Relaxed structures: P-4m2 InGaSb2(100) [zincblende (110)] on P42/mnm NiF2(100)

1 cell of InGaSb2(100) on 2 of NiF2(100), with [010] along [010]; the film is strained by +3.9% and −4.3% in the plane and +0.9% along its normal. The learned potential PET-MAD placed the film on the substrate, for up to three pairs of terminations. DFT then relaxed up to 6 Å on each side of the interface, with the rest of the substrate held and the rest of the film rigid, and the same atoms of each slab alone.

The strained slab of P-4m2 InGaSb2(100) [zincblende (110)] alone (5 Ga, 5 In and 10 Sb atoms), relaxed in r2SCAN+rVV10:
20
Lattice="0 4.6184 0 -6.1155 0 0 0 0 34.56" pbc="T T F"
Sb -0.284 1.476 6.888
Ga -5.272 3.785 7.754
In -1.717 1.476 9.346
Sb -3.344 3.785 9.56
Sb -0.125 1.477 11.691
Ga -4.828 3.786 11.776
In -1.755 1.476 13.985
Sb -3.355 3.787 13.982
Sb -0.086 1.478 16.226
Ga -4.801 3.787 16.224
In -1.755 1.476 18.468
Sb -3.355 3.787 18.465
Sb -0.086 1.478 20.709
Ga -4.801 3.787 20.706
Sb -3.355 3.787 22.948
In -1.755 1.476 22.951
Sb -0.05 1.476 25.193
Ga -4.757 3.785 25.246
In -2.202 1.476 26.954
Sb -3.615 3.782 27.659

The interface (32 F, 5 Ga, 5 In, 16 Ni and 10 Sb atoms), relaxed in r2SCAN+rVV10:
68
Lattice="0 4.6184 0 -6.1155 0 0 0 0 53.76" pbc="T T F"
F -3.059 1.661 6.58
F -0.001 1.661 6.58
Ni -4.587 2.248 7.556
Ni -1.53 2.248 7.556
F -3.059 3.317 8.407
F -0.001 3.317 8.407
F -4.588 0.944 8.997
F -1.53 0.944 8.997
Ni -3.059 0.002 9.877
Ni -0.001 0.002 9.877
F -4.588 3.695 10.763
F -1.53 3.695 10.763
F -3.057 1.394 11.272
F 0 1.394 11.272
Ni -4.587 2.309 12.165
Ni -1.529 2.309 12.165
F -3.058 3.22 13.076
F 0 3.22 13.076
F -4.587 0.911 13.563
F -1.529 0.911 13.563
Ni -3.058 0 14.474
Ni 0 0 14.474
F -4.587 3.707 15.385
F -1.529 3.707 15.385
F -3.058 1.398 15.872
F 0 1.398 15.872
Ni -4.587 2.309 16.784
Ni -1.529 2.309 16.784
F -3.058 3.22 17.695
F 0 3.22 17.695
F -4.587 0.911 18.182
F -1.529 0.911 18.182
Ni -3.058 0 19.093
Ni 0 0 19.093
F -4.585 3.691 19.984
F -1.531 3.685 19.983
F -3.062 1.379 20.537
F 0 1.372 20.551
Ni -4.572 2.346 21.43
Ni -1.546 2.325 21.435
F -3.044 3.323 22.313
F -0.014 3.298 22.251
F -4.583 1.024 22.899
F -1.539 1.033 22.973
Ni -6.093 0.007 23.675
Ni -3.097 0.054 23.861
F -4.655 3.717 24.561
F -1.438 3.759 24.655
Sb -3.311 1.375 26.397
In -1.842 3.68 26.913
Ga -4.552 1.335 28.749
Sb -5.929 3.65 28.801
Sb -3.119 1.379 31.026
In -1.504 3.693 31.047
Ga -4.552 1.385 33.29
Sb -5.952 3.695 33.292
Sb -3.106 1.386 35.531
In -1.506 3.693 35.534
Ga -4.552 1.385 37.772
Sb -5.952 3.695 37.775
Sb -3.106 1.386 40.014
In -1.506 3.693 40.017
Ga -4.552 1.385 42.255
Sb -5.952 3.695 42.257
Sb -3.057 1.384 44.448
In -1.424 3.694 44.608
Ga -4.986 1.385 46.243
Sb -0.011 3.692 47.079

The strained slab of P-4m2 InGaSb2(100) [zincblende (110)] alone (5 Ga, 5 In and 10 Sb atoms), relaxed in r2SCAN+rVV10:
20
Lattice="0 4.6184 0 -6.1155 0 0 0 0 34.56" pbc="T T F"
Sb -3.393 1.411 6.905
In -1.963 3.72 7.604
Ga -4.519 1.412 9.319
Sb -5.941 3.721 9.374
Sb -3.135 1.412 11.614
In -1.52 3.721 11.622
Ga -4.569 1.411 13.863
Sb -5.969 3.72 13.865
Sb -3.123 1.411 16.104
In -1.523 3.719 16.107
Ga -4.569 1.411 18.346
Sb -5.969 3.72 18.348
Sb -3.123 1.411 20.587
In -1.523 3.719 20.59
Ga -4.569 1.411 22.828
Sb -5.969 3.72 22.831
Sb -3.074 1.41 25.021
In -1.442 3.719 25.181
Ga -5.004 1.41 26.816
Sb -0.028 3.718 27.652
